Relaxed structures: I4/mmm Ba4As2O(101) on P-3m1 CaMg2Sb2(0001)

3 cells of Ba4As2O(101) on 8 of CaMg2Sb2(0001), with [1-3-1] along [5-4-10]; the film is strained by +4.6% and +3.4% in the plane and −2.6% along its normal. The learned potential PET-MAD placed the film on the substrate, for up to three pairs of terminations. DFT then relaxed up to 6 Å on each side of the interface, with the rest of the substrate held and the rest of the film rigid, and the same atoms of each slab alone.

The interface (30 As, 60 Ba, 24 Ca, 48 Mg, 15 O and 48 Sb atoms), relaxed in r2SCAN+rVV10:
225
Lattice="-2.3259 12.0857 0 -11.6295 -4.0286 0 0 0 57.6" pbc="T T F"
Mg -9.306 -2.681 6.726
Mg -11.632 1.347 6.726
Mg -6.981 1.347 6.726
Mg -2.329 1.347 6.726
Mg -9.306 5.376 6.726
Mg -4.655 5.376 6.726
Mg -6.981 9.405 6.726
Mg -2.329 9.405 6.726
Sb -11.631 -1.34 7.321
Sb -6.979 -1.34 7.321
Sb -9.305 2.689 7.321
Sb -4.653 2.689 7.321
Sb -11.631 6.717 7.321
Sb -6.979 6.717 7.321
Sb -2.327 6.717 7.321
Sb -4.653 10.746 7.321
Ca -11.626 -4.027 9.277
Ca -9.3 0.002 9.277
Ca -4.648 0.002 9.277
Ca -11.626 4.031 9.277
Ca -6.974 4.031 9.277
Ca -2.322 4.031 9.277
Ca -9.3 8.059 9.277
Ca -4.648 8.059 9.277
Sb -9.304 -2.686 11.104
Sb -11.63 1.343 11.104
Sb -6.978 1.343 11.104
Sb -2.326 1.343 11.104
Sb -9.304 5.371 11.104
Sb -4.652 5.371 11.104
Sb -6.978 9.4 11.104
Sb -2.326 9.4 11.104
Mg -11.63 -1.343 12.031
Mg -6.978 -1.343 12.031
Mg -9.304 2.686 12.031
Mg -4.652 2.686 12.031
Mg -11.63 6.714 12.031
Mg -6.978 6.714 12.031
Mg -2.326 6.714 12.031
Mg -4.652 10.743 12.031
Mg -9.304 -2.686 14.009
Mg -11.63 1.343 14.009
Mg -6.978 1.343 14.009
Mg -2.326 1.343 14.009
Mg -9.304 5.371 14.009
Mg -4.652 5.371 14.009
Mg -6.978 9.4 14.009
Mg -2.326 9.4 14.009
Sb -11.63 -1.343 14.937
Sb -6.978 -1.343 14.937
Sb -9.304 2.686 14.937
Sb -4.652 2.686 14.937
Sb -11.63 6.714 14.937
Sb -6.978 6.714 14.937
Sb -2.326 6.714 14.937
Sb -4.652 10.743 14.937
Ca -9.304 0 16.789
Ca -4.652 0 16.789
Ca 0 0 16.789
Ca -11.63 4.029 16.789
Ca -6.978 4.029 16.789
Ca -2.326 4.029 16.789
Ca -9.304 8.057 16.789
Ca -4.652 8.057 16.789
Sb -9.304 -2.686 18.642
Sb -11.63 1.343 18.642
Sb -6.978 1.343 18.642
Sb -2.326 1.343 18.642
Sb -9.304 5.371 18.642
Sb -4.652 5.371 18.642
Sb -6.978 9.4 18.642
Sb -2.326 9.4 18.642
Mg -11.63 -1.343 19.569
Mg -6.978 -1.343 19.569
Mg -9.304 2.686 19.569
Mg -4.652 2.686 19.569
Mg -11.63 6.714 19.569
Mg -6.978 6.714 19.569
Mg -2.326 6.714 19.569
Mg -4.652 10.743 19.569
Mg -9.304 -2.686 21.547
Mg -11.63 1.343 21.547
Mg -6.978 1.343 21.547
Mg -2.326 1.343 21.547
Mg -9.304 5.371 21.547
Mg -4.652 5.371 21.547
Mg -6.978 9.4 21.547
Mg -2.326 9.4 21.547
Sb -4.653 2.648 22.432
Sb -11.645 6.725 22.448
Sb -11.635 -1.374 22.537
Sb -6.94 -1.346 22.452
Sb -9.289 2.695 22.514
Sb -6.966 6.738 22.454
Sb -2.34 6.744 22.453
Sb -4.673 10.737 22.474
Ca -9.125 -0.053 24.158
Ca -6.804 4.101 24.241
Ca -2.518 4.095 24.206
Ca -9.302 8.092 24.3
Ca -11.867 4.216 24.392
Ca -2.41 11.67 24.433
Ca -4.6 0.047 24.476
Ca -4.619 8.153 24.474
Mg -11.719 -1.419 25.582
Sb -11.592 1.335 25.849
Mg -9.296 2.749 25.802
Sb -9.315 5.449 25.94
Sb -4.611 5.351 26.042
Sb -9.429 -2.922 26.192
Sb -7.018 9.514 26.189
Sb -2.369 1.342 26.404
Sb -6.986 1.43 26.435
Mg -6.883 6.768 26.755
Sb -2.305 9.376 26.83
Mg -7.103 -1.36 27.003
Mg -2.213 6.373 27.093
Mg -4.591 2.9 27.58
Mg -11.33 6.35 27.733
Mg -11.643 -3.718 27.877
Ba -9.909 -0.163 28.44
O -6.9 6.566 28.672
O -7.66 -1.377 28.863
Ba -7.914 4.401 28.936
O -2.114 5.874 28.925
Ba -5.072 10.816 28.975
Ba -8.35 8.448 29.253
Ba -4.508 6.574 29.532
Ba -12.096 3.343 29.945
Ba -6.675 0.508 30.178
As -5.02 3.271 30.194
As -10.474 6.2 30.287
As -0.524 0.699 30.388
Ba -1.857 3.785 30.358
Ba -9.013 -2.735 30.745
As -9.883 0.962 31.474
As -7.299 10.29 31.709
As -2.817 7.559 32.152
Ba -13.134 6.342 32.536
Ba -3.377 0.967 32.625
Ba -8.334 3.733 32.752
O -2.126 3.382 33.067
Ba -4.503 4.878 33.12
Ba -8.925 7.602 33.115
O -6.981 5.89 33.161
O -8.912 -2.854 33.259
Ba -11.333 -1.6 33.258
Ba -7.582 -0.618 34.094
Ba -12.234 2.068 34.094
Ba -5.256 8.783 34.094
As -1.301 -0.431 34.973
As -5.953 2.254 34.973
As -10.605 4.94 34.973
Ba -2.509 2.828 35.629
Ba -7.161 5.514 35.629
Ba -11.812 8.2 35.629
As -10.613 -0.482 36.353
As -3.635 6.232 36.353
As -8.287 8.918 36.353
Ba -4.441 -0.485 37.208
Ba -9.092 2.201 37.208
Ba -2.115 8.915 37.208
Ba -0.493 0.943 38.07
O -2.683 2.509 38.144
Ba -5.145 3.629 38.07
O -7.335 5.194 38.144
Ba -9.797 6.314 38.07
O -11.986 7.88 38.144
Ba -8.34 -1.931 38.889
Ba -1.363 4.783 38.889
Ba -6.014 7.469 38.889
As -6.711 0.941 39.768
As -11.363 3.627 39.768
As -4.385 10.341 39.768
Ba -3.267 1.515 40.424
Ba -7.919 4.201 40.424
Ba -12.571 6.886 40.424
As -11.371 -1.795 41.148
As -4.394 4.919 41.148
As -9.045 7.605 41.148
Ba -5.199 -1.798 42.003
Ba -9.851 0.887 42.003
Ba -2.873 7.602 42.003
Ba -1.252 -0.37 42.865
O -3.441 1.195 42.939
Ba -5.903 2.315 42.865
O -8.093 3.881 42.939
Ba -10.555 5.001 42.865
O -12.745 6.567 42.939
Ba -2.121 3.47 43.684
Ba -6.773 6.156 43.684
Ba -11.425 8.842 43.684
As -7.469 -0.372 44.563
As -12.121 2.313 44.563
As -5.144 9.028 44.563
Ba -4.025 0.202 45.219
Ba -8.677 2.887 45.219
Ba -13.329 5.573 45.219
As -0.5 0.92 45.943
As -5.152 3.606 45.943
As -9.804 6.291 45.943
Ba -10.521 -0.339 46.837
Ba -3.543 6.375 46.837
Ba -8.195 9.061 46.837
Ba -6.728 0.879 47.685
Ba -11.38 3.564 47.685
Ba -4.402 10.279 47.685
O -4.29 -0.27 47.856
O -8.942 2.416 47.856
O -1.965 9.13 47.856
Ba -2.872 2.188 48.231
Ba -7.524 4.874 48.231
Ba -12.175 7.559 48.231
As -8.239 -1.715 49.337
As -1.262 4.999 49.337
As -5.914 7.685 49.337
As -1.122 -0.148 50.289
As -5.774 2.538 50.289
As -10.425 5.223 50.289
Ba -4.44 -0.532 50.369
Ba -9.092 2.154 50.369
Ba -2.114 8.868 50.369
Ba -11.26 -1.585 50.933
Ba -4.282 5.13 50.933
Ba -8.934 7.815 50.933

The strained slab of I4/mmm Ba4As2O(101) alone (30 As, 60 Ba and 15 O atoms), relaxed in r2SCAN+rVV10:
105
Lattice="-2.3259 12.0857 0 -11.6295 -4.0286 0 0 0 35.84" pbc="T T F"
Ba -10.734 -0.576 6.771
Ba -3.756 6.138 6.771
Ba -8.408 8.824 6.771
O -7.867 -1.494 6.921
O -12.519 1.192 6.921
O -5.541 7.906 6.921
Ba -6.859 0.515 7.96
Ba -11.511 3.201 7.96
Ba -4.534 9.915 7.96
As -0.58 0.883 8.616
As -5.231 3.569 8.616
As -9.883 6.254 8.616
Ba -8.924 -2.812 8.901
Ba -1.946 3.903 8.901
Ba -6.598 6.588 8.901
As -9.754 0.851 9.643
As -2.776 7.566 9.643
As -7.428 10.251 9.643
Ba -3.549 0.889 10.648
Ba -8.201 3.575 10.648
Ba -12.852 6.26 10.648
O -8.853 -2.832 11.48
Ba -11.294 -1.654 11.469
O -1.875 3.882 11.48
Ba -4.316 5.06 11.469
O -6.527 6.568 11.48
Ba -8.968 7.746 11.469
Ba -7.56 -0.589 12.257
Ba -12.212 2.096 12.257
Ba -5.234 8.811 12.257
As -1.279 -0.403 13.136
As -5.931 2.282 13.136
As -10.583 4.968 13.136
Ba -2.487 2.856 13.792
Ba -7.139 5.542 13.792
Ba -11.79 8.228 13.792
As -10.591 -0.454 14.516
As -3.614 6.26 14.516
As -8.265 8.946 14.516
Ba -4.419 -0.457 15.371
Ba -9.07 2.229 15.371
Ba -2.093 8.943 15.371
Ba -0.472 0.971 16.233
Ba -5.123 3.657 16.233
Ba -9.775 6.342 16.233
O -2.661 2.537 16.307
O -7.313 5.222 16.307
O -11.964 7.908 16.307
Ba -8.319 -1.903 17.052
Ba -1.341 4.811 17.052
Ba -5.993 7.497 17.052
As -6.689 0.969 17.931
As -11.341 3.655 17.931
As -4.363 10.369 17.931
Ba -3.245 1.543 18.587
Ba -7.897 4.229 18.587
Ba -12.549 6.915 18.587
As -11.349 -1.767 19.311
As -4.372 4.947 19.311
As -9.024 7.633 19.311
Ba -5.177 -1.77 20.166
Ba -9.829 0.915 20.166
Ba -2.851 7.63 20.166
Ba -1.23 -0.342 21.028
Ba -5.881 2.343 21.028
Ba -10.533 5.029 21.028
O -3.419 1.223 21.102
O -8.071 3.909 21.102
O -12.723 6.595 21.102
Ba -2.099 3.498 21.847
Ba -6.751 6.184 21.847
Ba -11.403 8.87 21.847
As -7.448 -0.344 22.726
As -12.099 2.341 22.726
As -5.122 9.056 22.726
Ba -4.003 0.23 23.381
Ba -8.655 2.915 23.381
Ba -13.307 5.601 23.381
As -0.478 0.948 24.106
As -5.13 3.634 24.106
As -9.782 6.319 24.106
Ba -10.499 -0.311 24.999
Ba -3.521 6.403 24.999
Ba -8.173 9.089 24.999
Ba -6.706 0.907 25.848
Ba -11.358 3.593 25.848
Ba -4.38 10.307 25.848
O -4.269 -0.241 26.019
O -8.92 2.444 26.019
O -1.943 9.158 26.019
Ba -2.85 2.216 26.394
Ba -7.502 4.902 26.394
Ba -12.153 7.587 26.394
As -8.218 -1.687 27.5
As -1.24 5.028 27.5
As -5.892 7.713 27.5
Ba -4.418 -0.504 28.532
As -1.1 -0.12 28.452
Ba -9.07 2.182 28.532
As -5.752 2.566 28.452
As -10.403 5.252 28.452
Ba -2.093 8.896 28.532
Ba -11.238 -1.557 29.096
Ba -4.26 5.158 29.096
Ba -8.912 7.843 29.096

The interface (30 As, 60 Ba, 24 Ca, 48 Mg, 15 O and 48 Sb atoms), relaxed in r2SCAN+rVV10:
225
Lattice="-2.3259 12.0857 0 -11.6295 -4.0286 0 0 0 60.48" pbc="T T F"
Mg -9.306 -2.681 7.881
Mg -11.632 1.347 7.881
Mg -6.981 1.347 7.881
Mg -2.329 1.347 7.881
Mg -9.306 5.376 7.881
Mg -4.655 5.376 7.881
Mg -6.981 9.405 7.881
Mg -2.329 9.405 7.881
Sb -11.631 -1.34 8.475
Sb -6.979 -1.34 8.475
Sb -9.305 2.689 8.475
Sb -4.653 2.689 8.475
Sb -11.631 6.717 8.475
Sb -6.979 6.717 8.475
Sb -2.327 6.717 8.475
Sb -4.653 10.746 8.475
Ca -11.626 -4.027 10.431
Ca -9.3 0.002 10.431
Ca -4.648 0.002 10.431
Ca -11.626 4.031 10.431
Ca -6.974 4.031 10.431
Ca -2.322 4.031 10.431
Ca -9.3 8.059 10.431
Ca -4.648 8.059 10.431
Sb -9.304 -2.686 12.258
Sb -11.63 1.343 12.258
Sb -6.978 1.343 12.258
Sb -2.326 1.343 12.258
Sb -9.304 5.371 12.258
Sb -4.652 5.371 12.258
Sb -6.978 9.4 12.258
Sb -2.326 9.4 12.258
Mg -11.63 -1.343 13.186
Mg -6.978 -1.343 13.186
Mg -9.304 2.686 13.186
Mg -4.652 2.686 13.186
Mg -11.63 6.714 13.186
Mg -6.978 6.714 13.186
Mg -2.326 6.714 13.186
Mg -4.652 10.743 13.186
Mg -9.304 -2.686 15.164
Mg -11.63 1.343 15.164
Mg -6.978 1.343 15.164
Mg -2.326 1.343 15.164
Mg -9.304 5.371 15.164
Mg -4.652 5.371 15.164
Mg -6.978 9.4 15.164
Mg -2.326 9.4 15.164
Sb -11.63 -1.343 16.091
Sb -6.978 -1.343 16.091
Sb -9.304 2.686 16.091
Sb -4.652 2.686 16.091
Sb -11.63 6.714 16.091
Sb -6.978 6.714 16.091
Sb -2.326 6.714 16.091
Sb -4.652 10.743 16.091
Ca -9.304 0 17.944
Ca -4.652 0 17.944
Ca 0 0 17.944
Ca -11.63 4.029 17.944
Ca -6.978 4.029 17.944
Ca -2.326 4.029 17.944
Ca -9.304 8.057 17.944
Ca -4.652 8.057 17.944
Sb -9.304 -2.686 19.796
Sb -11.63 1.343 19.796
Sb -6.978 1.343 19.796
Sb -2.326 1.343 19.796
Sb -9.304 5.371 19.796
Sb -4.652 5.371 19.796
Sb -6.978 9.4 19.796
Sb -2.326 9.4 19.796
Mg -11.63 -1.343 20.724
Mg -6.978 -1.343 20.724
Mg -9.304 2.686 20.724
Mg -4.652 2.686 20.724
Mg -11.63 6.714 20.724
Mg -6.978 6.714 20.724
Mg -2.326 6.714 20.724
Mg -4.652 10.743 20.724
Mg -9.304 -2.686 22.702
Mg -11.63 1.343 22.702
Mg -6.978 1.343 22.702
Mg -2.326 1.343 22.702
Mg -9.304 5.371 22.702
Mg -4.652 5.371 22.702
Mg -6.978 9.4 22.702
Mg -2.326 9.4 22.702
Sb -11.649 -1.362 23.596
Sb -9.28 2.703 23.554
Sb -4.66 2.694 23.592
Sb -6.944 6.697 23.558
Sb -4.653 10.747 23.619
Sb -6.973 -1.341 23.676
Sb -11.639 6.717 23.683
Sb -2.348 6.714 23.677
Ca -9.119 7.916 25.342
Ca -9.504 0.113 25.356
Ca -11.511 3.918 25.367
Ca -2.411 3.927 25.521
Ca -4.846 8.098 25.55
Ca -0.147 0.079 25.566
Ca -4.378 0.219 25.574
Ca -6.91 4.079 25.559
Mg -6.951 -1.245 26.682
Sb -11.622 1.296 27.23
Sb -7.325 1.434 27.173
Mg -11.606 6.542 27.235
Sb -9.089 5.521 27.344
Mg -2.414 6.659 27.254
Sb -2.441 9.396 27.426
Sb -6.942 9.611 27.417
Sb -9.185 -2.78 27.471
Sb -2.245 1.571 27.534
Sb -4.752 5.288 27.593
Mg -5.022 2.4 28.46
Mg -9.737 3.015 28.506
Mg -11.358 -1.288 28.639
Mg -4.538 11.106 28.588
Mg -8.792 7.966 28.906
Ba -7.645 -0.75 30.027
Ba -5.07 7.952 29.962
Ba -12.653 1.683 30.458
Ba -7.19 4.703 30.751
Ba -12.218 7.426 30.77
As -5.768 1.635 30.911
As -10.466 3.873 30.892
Ba -2.598 2.131 31.062
As -3.962 10.87 31.101
As -10.825 -1.023 31.353
As -8.545 8.342 31.511
As -3.792 5.851 32.194
Ba -4.463 -1.087 32.738
Ba -9.241 1.644 32.918
Ba -2.329 8.573 33.045
Ba -9.856 5.731 33.381
O -12.119 7.33 33.386
O -7.444 4.666 33.468
Ba -0.511 0.601 33.583
O -2.691 2.095 33.63
Ba -5.233 3.173 33.606
Ba -8.358 -2.681 34.274
Ba -6.163 6.828 34.346
Ba -1.708 4.32 34.535
As -6.787 0.428 35.246
As -11.439 3.113 35.246
As -4.462 9.828 35.246
Ba -3.361 1.012 35.902
Ba -8.012 3.698 35.902
Ba -12.664 6.383 35.902
As -11.479 -2.29 36.626
As -4.501 4.424 36.626
As -9.153 7.11 36.626
Ba -9.916 0.368 37.481
Ba -2.938 7.082 37.481
Ba -7.59 9.768 37.481
Ba -6.001 1.815 38.343
Ba -10.653 4.5 38.343
Ba -3.675 11.214 38.343
O -3.55 0.701 38.417
O -8.202 3.387 38.417
O -12.854 6.073 38.417
Ba -2.24 2.982 39.162
Ba -6.892 5.668 39.162
Ba -11.544 8.353 39.162
As -7.546 -0.886 40.041
As -12.197 1.8 40.041
As -5.22 8.514 40.041
Ba -4.119 -0.301 40.697
Ba -8.771 2.384 40.697
Ba -1.793 9.098 40.697
As -0.608 0.425 41.421
As -5.259 3.111 41.421
As -9.911 5.796 41.421
Ba -10.674 -0.945 42.276
Ba -3.696 5.769 42.276
Ba -8.348 8.455 42.276
Ba -6.759 0.501 43.138
Ba -11.411 3.187 43.138
Ba -4.433 9.901 43.138
O -4.309 -0.612 43.212
O -8.96 2.074 43.212
O -1.983 8.788 43.212
Ba -2.999 1.669 43.957
Ba -7.65 4.354 43.957
Ba -12.302 7.04 43.957
As -8.304 -2.199 44.836
As -1.326 4.515 44.836
As -5.978 7.201 44.836
Ba -4.877 -1.615 45.492
Ba -9.529 1.071 45.492
Ba -2.551 7.785 45.492
As -6.018 1.797 46.216
As -10.669 4.483 46.216
As -3.692 11.197 46.216
Ba -11.432 -2.259 47.071
Ba -4.455 4.455 47.071
Ba -9.107 7.141 47.071
Ba -7.517 -0.812 47.933
Ba -12.169 1.874 47.933
Ba -5.192 8.588 47.933
O -9.719 0.76 48.007
O -2.741 7.475 48.007
O -7.393 10.16 48.007
Ba -3.78 0.355 48.678
Ba -8.432 3.041 48.678
Ba -13.083 5.727 48.678
As -2.17 3.273 49.612
As -6.821 5.959 49.612
As -11.473 8.645 49.612
Ba -9.967 0.197 50.524
Ba -2.99 6.911 50.524
Ba -7.641 9.597 50.524
As -6.711 0.488 50.879
As -11.363 3.174 50.879
As -4.386 9.888 50.879
Ba -0.438 0.87 51.343
Ba -5.09 3.555 51.343
Ba -9.742 6.241 51.343
O -11.1 -1.173 52.428
O -4.122 5.542 52.428
O -8.774 8.227 52.428
Ba -8.177 -2.111 52.622
Ba -1.2 4.603 52.622
Ba -5.851 7.289 52.622

The strained slab of I4/mmm Ba4As2O(101) alone (30 As, 60 Ba and 15 O atoms), relaxed in r2SCAN+rVV10:
105
Lattice="-2.3259 12.0857 0 -11.6295 -4.0286 0 0 0 35.84" pbc="T T F"
Ba -12.332 1.602 6.748
Ba -5.354 8.317 6.749
Ba -7.68 -1.083 6.75
Ba -2.823 1.949 7.405
Ba -7.474 4.635 7.406
Ba -12.126 7.32 7.405
As -6.184 1.502 7.483
As -10.836 4.187 7.484
As -3.858 10.901 7.484
As -10.704 -0.948 8.249
As -3.726 5.766 8.251
As -8.377 8.451 8.251
Ba -4.493 -0.945 9.45
Ba -9.149 1.741 9.45
Ba -2.17 8.456 9.45
O -2.822 1.954 9.939
O -7.473 4.64 9.939
O -12.124 7.326 9.939
Ba -0.548 0.517 10.044
Ba -5.203 3.199 10.045
Ba -9.853 5.887 10.044
Ba -8.492 -2.512 10.84
Ba -1.519 4.204 10.839
Ba -6.167 6.888 10.839
As -6.79 0.433 11.776
As -11.442 3.118 11.776
As -4.464 9.833 11.776
Ba -3.363 1.017 12.431
Ba -8.015 3.702 12.431
Ba -12.667 6.388 12.431
As -11.482 -2.286 13.156
As -4.504 4.429 13.156
As -9.156 7.114 13.156
Ba -9.919 0.373 14.011
Ba -2.941 7.087 14.011
Ba -7.593 9.773 14.011
O -3.553 0.706 14.947
Ba -6.004 1.819 14.873
O -8.205 3.392 14.947
Ba -10.656 4.505 14.873
O -12.857 6.078 14.947
Ba -3.678 11.219 14.873
Ba -2.243 2.987 15.692
Ba -6.895 5.672 15.692
Ba -11.547 8.358 15.692
As -7.548 -0.881 16.57
As -12.2 1.805 16.57
As -5.223 8.519 16.57
Ba -4.122 -0.297 17.226
Ba -8.774 2.389 17.226
Ba -1.796 9.103 17.226
As -0.611 0.43 17.95
As -5.262 3.115 17.95
As -9.914 5.801 17.95
Ba -10.677 -0.941 18.805
Ba -3.699 5.774 18.805
Ba -8.351 8.459 18.805
O -4.312 -0.607 19.741
Ba -6.762 0.506 19.668
O -8.963 2.078 19.741
Ba -11.414 3.192 19.668
O -1.986 8.793 19.741
Ba -4.436 9.906 19.668
Ba -3.002 1.673 20.487
Ba -7.653 4.359 20.487
Ba -12.305 7.045 20.487
As -8.307 -2.194 21.365
As -1.329 4.52 21.365
As -5.981 7.206 21.365
Ba -4.88 -1.61 22.021
Ba -9.532 1.076 22.021
Ba -2.554 7.79 22.021
As -6.021 1.802 22.745
As -10.672 4.488 22.745
As -3.695 11.202 22.745
Ba -11.435 -2.254 23.6
Ba -4.458 4.46 23.6
Ba -9.109 7.146 23.6
Ba -7.52 -0.807 24.462
O -9.722 0.765 24.536
Ba -12.172 1.878 24.462
O -2.744 7.479 24.536
Ba -5.194 8.593 24.462
O -7.396 10.165 24.536
Ba -3.783 0.36 25.207
Ba -8.435 3.046 25.207
Ba -13.086 5.732 25.207
As -2.172 3.278 26.142
As -6.824 5.964 26.142
As -11.476 8.649 26.142
Ba -9.97 0.202 27.053
Ba -2.993 6.916 27.053
Ba -7.644 9.602 27.053
As -6.714 0.493 27.409
As -11.366 3.179 27.409
As -4.388 9.893 27.409
Ba -0.441 0.874 27.872
Ba -5.093 3.56 27.872
Ba -9.745 6.246 27.872
O -11.103 -1.168 28.957
O -4.125 5.546 28.957
O -8.777 8.232 28.957
Ba -8.18 -2.106 29.152
Ba -1.202 4.608 29.152
Ba -5.854 7.294 29.152
